Relaxed structures from a DFT study of O2 adsorbed on bare Pt(111)

They can include metastable forms and reference structures, such as a clean host or a free molecule. Learned potentials proposed many of the starting structures, and made any amorphous part.

A slab (O2Pt64, net moment 2.2 μB), relaxed in r2SCAN+rVV10 with the first 32 atoms held:
66
Lattice="11.1024 0 0 -5.5512 9.615 0 0 0 24" pbc="T T F"
Pt 0 1.603 5
Pt 2.776 1.603 5
Pt 5.551 1.603 5
Pt 8.327 1.603 5
Pt -1.388 4.006 5
Pt 1.388 4.006 5
Pt 4.163 4.006 5
Pt 6.939 4.006 5
Pt -2.776 6.41 5
Pt 0 6.41 5
Pt 2.776 6.41 5
Pt 5.551 6.41 5
Pt -4.163 8.814 5
Pt -1.388 8.814 5
Pt 1.388 8.814 5
Pt 4.163 8.814 5
Pt 1.388 0.801 7.266
Pt 4.163 0.801 7.266
Pt 6.939 0.801 7.266
Pt 9.715 0.801 7.266
Pt 0 3.205 7.266
Pt 2.776 3.205 7.266
Pt 5.551 3.205 7.266
Pt 8.327 3.205 7.266
Pt -1.388 5.609 7.266
Pt 1.388 5.609 7.266
Pt 4.163 5.609 7.266
Pt 6.939 5.609 7.266
Pt -2.776 8.012 7.266
Pt 0 8.012 7.266
Pt 2.776 8.012 7.266
Pt 5.551 8.012 7.266
Pt 5.557 0.001 9.51
Pt 8.324 0.004 9.503
Pt 11.088 0.008 9.5
Pt 1.393 2.392 9.495
Pt 4.171 2.401 9.508
Pt 6.943 2.402 9.509
Pt -2.763 4.803 9.532
Pt 0.009 4.804 9.504
Pt 2.79 4.813 9.496
Pt 5.556 4.815 9.501
Pt -1.376 7.207 9.532
Pt 4.151 7.223 9.5
Pt 6.931 7.218 9.482
Pt -2.778 9.61 9.501
Pt -1.385 2.444 9.576
Pt 1.356 7.192 9.577
Pt 1.458 3.971 11.738
Pt -2.847 6.457 11.741
Pt 0.022 1.579 11.794
Pt 2.795 1.596 11.792
Pt 5.562 1.602 11.8
Pt 8.322 1.588 11.806
Pt 4.184 4.001 11.792
Pt 6.923 4.007 11.781
Pt 2.812 6.411 11.793
Pt 5.54 6.418 11.788
Pt -4.172 8.827 11.788
Pt -1.392 8.836 11.781
Pt 1.404 8.833 11.806
Pt 4.163 8.82 11.798
Pt -1.37 3.999 11.872
Pt 0.019 6.406 11.871
O -1.052 4.655 13.759
O -0.391 5.806 13.759

A slab (O2Pt64), relaxed in rev-vdW-DF2 with the first 32 atoms held:
66
Lattice="11.1835 0 0 -5.5917 9.6852 0 0 0 24.1752" pbc="T T F"
Pt 0 1.615 5.037
Pt 2.796 1.615 5.037
Pt 5.591 1.615 5.037
Pt 8.388 1.615 5.037
Pt -1.398 4.035 5.037
Pt 1.398 4.035 5.037
Pt 4.193 4.035 5.037
Pt 6.99 4.035 5.037
Pt -2.796 6.457 5.037
Pt 0 6.457 5.037
Pt 2.796 6.457 5.037
Pt 5.592 6.457 5.037
Pt -4.193 8.878 5.037
Pt -1.398 8.878 5.037
Pt 1.398 8.878 5.037
Pt 4.193 8.878 5.037
Pt 1.398 0.807 7.319
Pt 4.193 0.807 7.319
Pt 6.99 0.807 7.319
Pt 9.786 0.807 7.319
Pt 0 3.228 7.319
Pt 2.796 3.228 7.319
Pt 5.592 3.228 7.319
Pt 8.388 3.228 7.319
Pt -1.398 5.65 7.319
Pt 1.398 5.65 7.319
Pt 4.193 5.65 7.319
Pt 6.99 5.65 7.319
Pt -2.796 8.07 7.319
Pt 0 8.07 7.319
Pt 2.796 8.07 7.319
Pt 5.592 8.07 7.319
Pt 1.411 2.404 9.568
Pt 4.208 2.413 9.576
Pt 7.003 2.412 9.569
Pt -1.387 2.453 9.633
Pt -2.776 4.842 9.6
Pt 0.016 4.833 9.569
Pt 2.817 4.841 9.568
Pt 5.603 4.843 9.572
Pt -4.154 7.24 9.625
Pt -1.387 7.247 9.6
Pt 1.377 7.24 9.632
Pt 4.202 7.268 9.562
Pt -2.79 9.675 9.572
Pt 0.014 9.678 9.569
Pt 2.806 9.68 9.57
Pt 5.592 9.677 9.562
Pt 1.486 3.985 11.838
Pt 7.005 4.005 11.838
Pt -1.363 8.879 11.838
Pt 0.047 1.562 11.883
Pt 2.84 1.595 11.879
Pt 5.62 1.598 11.879
Pt 8.402 1.581 11.882
Pt -1.317 3.94 11.905
Pt 4.232 4.007 11.879
Pt 0.126 6.437 11.904
Pt 2.866 6.443 11.883
Pt 5.556 6.449 11.878
Pt -2.915 6.525 11.914
Pt -4.204 8.913 11.878
Pt 1.435 8.883 11.882
Pt 4.208 8.872 11.886
O -0.959 5.398 13.454
O -2.145 6.083 13.721

A slab (O2Pt64), relaxed in vdW-DF2 with the first 32 atoms held:
66
Lattice="11.6431 0 0 -5.8215 10.0832 0 0 0 25.1688" pbc="T T F"
Pt 0 1.681 5.244
Pt 2.911 1.681 5.244
Pt 5.821 1.681 5.244
Pt 8.732 1.681 5.244
Pt -1.456 4.201 5.244
Pt 1.456 4.201 5.244
Pt 4.366 4.201 5.244
Pt 7.277 4.201 5.244
Pt -2.911 6.722 5.244
Pt 0 6.722 5.244
Pt 2.911 6.722 5.244
Pt 5.821 6.722 5.244
Pt -4.366 9.243 5.244
Pt -1.456 9.243 5.244
Pt 1.456 9.243 5.244
Pt 4.366 9.243 5.244
Pt 1.456 0.84 7.62
Pt 4.366 0.84 7.62
Pt 7.277 0.84 7.62
Pt 10.188 0.84 7.62
Pt 0 3.361 7.62
Pt 2.911 3.361 7.62
Pt 5.821 3.361 7.62
Pt 8.732 3.361 7.62
Pt -1.456 5.882 7.62
Pt 1.456 5.882 7.62
Pt 4.366 5.882 7.62
Pt 7.277 5.882 7.62
Pt -2.911 8.402 7.62
Pt 0 8.402 7.62
Pt 2.911 8.402 7.62
Pt 5.821 8.402 7.62
Pt 4.383 7.567 9.945
Pt 5.827 10.068 9.944
Pt 1.471 2.497 9.954
Pt 4.388 2.507 9.964
Pt 7.302 2.511 9.954
Pt -1.439 2.56 10.038
Pt -2.871 5.044 10.02
Pt 0.018 5.031 9.969
Pt 2.938 5.041 9.954
Pt 5.846 5.042 9.958
Pt -4.301 7.524 10.043
Pt -1.438 7.527 10.021
Pt 1.43 7.531 10.037
Pt -2.898 10.061 9.958
Pt 0.02 10.067 9.954
Pt 2.928 10.074 9.956
Pt 1.581 4.13 12.317
Pt 7.308 4.153 12.319
Pt -1.397 9.24 12.319
Pt 0.071 1.598 12.382
Pt 8.752 1.622 12.382
Pt 2.982 1.653 12.372
Pt 5.867 1.655 12.374
Pt -1.339 4.022 12.412
Pt 4.426 4.154 12.372
Pt 0.216 6.713 12.411
Pt 3.018 6.703 12.382
Pt 5.759 6.703 12.378
Pt -3.116 6.84 12.445
Pt 4.389 9.231 12.39
Pt -4.38 9.307 12.378
Pt 1.517 9.256 12.382
O -0.986 5.612 13.891
O -2.207 6.318 14.206

A slab (O2Pt64), relaxed in RPBE with the first 32 atoms held:
66
Lattice="11.2922 0 0 -5.6461 9.7794 0 0 0 24.4104" pbc="T T F"
Pt 0 1.63 5.085
Pt 2.824 1.63 5.085
Pt 5.646 1.63 5.085
Pt 8.469 1.63 5.085
Pt -1.412 4.074 5.085
Pt 1.412 4.074 5.085
Pt 4.234 4.074 5.085
Pt 7.058 4.074 5.085
Pt -2.824 6.52 5.085
Pt 0 6.52 5.085
Pt 2.823 6.52 5.085
Pt 5.646 6.52 5.085
Pt -4.234 8.965 5.085
Pt -1.412 8.965 5.085
Pt 1.412 8.965 5.085
Pt 4.234 8.965 5.085
Pt 1.412 0.815 7.39
Pt 4.234 0.815 7.39
Pt 7.058 0.815 7.39
Pt 9.881 0.815 7.39
Pt 0 3.26 7.39
Pt 2.823 3.26 7.39
Pt 5.646 3.26 7.39
Pt 8.469 3.26 7.39
Pt -1.412 5.705 7.39
Pt 1.412 5.705 7.39
Pt 4.234 5.705 7.39
Pt 7.058 5.705 7.39
Pt -2.824 8.149 7.39
Pt 0 8.149 7.39
Pt 2.823 8.149 7.39
Pt 5.646 8.149 7.39
Pt 1.425 2.426 9.659
Pt 4.251 2.435 9.668
Pt 7.074 2.435 9.659
Pt -1.399 2.48 9.729
Pt -2.801 4.89 9.695
Pt 0.018 4.88 9.661
Pt 2.846 4.888 9.659
Pt 5.659 4.889 9.662
Pt -4.187 7.307 9.725
Pt -1.4 7.315 9.696
Pt 1.388 7.307 9.728
Pt 4.245 7.338 9.653
Pt -2.816 9.768 9.662
Pt 0.016 9.771 9.659
Pt 2.835 9.773 9.661
Pt 5.649 9.77 9.652
Pt 7.073 4.038 11.949
Pt -1.372 8.969 11.949
Pt 0.051 1.573 11.999
Pt 2.871 1.61 11.995
Pt 5.679 1.611 11.995
Pt 8.487 1.593 11.998
Pt -1.322 3.973 12.024
Pt 1.506 4.021 11.952
Pt 4.276 4.043 11.995
Pt 0.136 6.495 12.023
Pt 2.899 6.505 11.999
Pt 5.609 6.51 11.994
Pt -2.949 6.592 12.044
Pt -4.244 9.001 11.994
Pt 1.454 8.969 11.998
Pt 4.251 8.957 12.003
O -0.982 5.458 13.604
O -2.167 6.143 13.865

A slab (Pt64), relaxed in vdW-DF2 with the first 32 atoms held:
64
Lattice="11.6431 0 0 -5.8215 10.0832 0 0 0 25.1688" pbc="T T F"
Pt 0 1.681 5.244
Pt 2.911 1.681 5.244
Pt 5.821 1.681 5.244
Pt 8.732 1.681 5.244
Pt -1.456 4.201 5.244
Pt 1.456 4.201 5.244
Pt 4.366 4.201 5.244
Pt 7.277 4.201 5.244
Pt -2.911 6.722 5.244
Pt 0 6.722 5.244
Pt 2.911 6.722 5.244
Pt 5.821 6.722 5.244
Pt -4.366 9.243 5.244
Pt -1.456 9.243 5.244
Pt 1.456 9.243 5.244
Pt 4.366 9.243 5.244
Pt 1.456 0.84 7.62
Pt 4.366 0.84 7.62
Pt 7.277 0.84 7.62
Pt 10.188 0.84 7.62
Pt 0 3.361 7.62
Pt 2.911 3.361 7.62
Pt 5.821 3.361 7.62
Pt 8.732 3.361 7.62
Pt -1.456 5.882 7.62
Pt 1.456 5.882 7.62
Pt 4.366 5.882 7.62
Pt 7.277 5.882 7.62
Pt -2.911 8.402 7.62
Pt 0 8.402 7.62
Pt 2.911 8.402 7.62
Pt 5.821 8.402 7.62
Pt -1.432 2.509 9.972
Pt 1.478 2.509 9.971
Pt 4.388 2.507 9.97
Pt 7.3 2.508 9.971
Pt -2.889 5.028 9.97
Pt 0.022 5.029 9.971
Pt 2.932 5.029 9.971
Pt 5.843 5.028 9.971
Pt -4.343 7.549 9.972
Pt -1.433 7.55 9.971
Pt 1.478 7.55 9.971
Pt 4.389 7.549 9.971
Pt -5.798 10.071 9.97
Pt -2.888 10.07 9.971
Pt 0.022 10.07 9.971
Pt 2.934 10.07 9.97
Pt 0.054 1.649 12.37
Pt 2.964 1.65 12.369
Pt 5.875 1.65 12.369
Pt 8.787 1.649 12.369
Pt -1.401 4.172 12.372
Pt 1.508 4.172 12.369
Pt 4.419 4.171 12.369
Pt 7.331 4.17 12.369
Pt -2.854 6.689 12.369
Pt 0.055 6.693 12.371
Pt 2.967 6.692 12.37
Pt 5.878 6.691 12.369
Pt -4.31 9.21 12.369
Pt -1.4 9.211 12.369
Pt 1.511 9.212 12.369
Pt 4.422 9.212 12.369
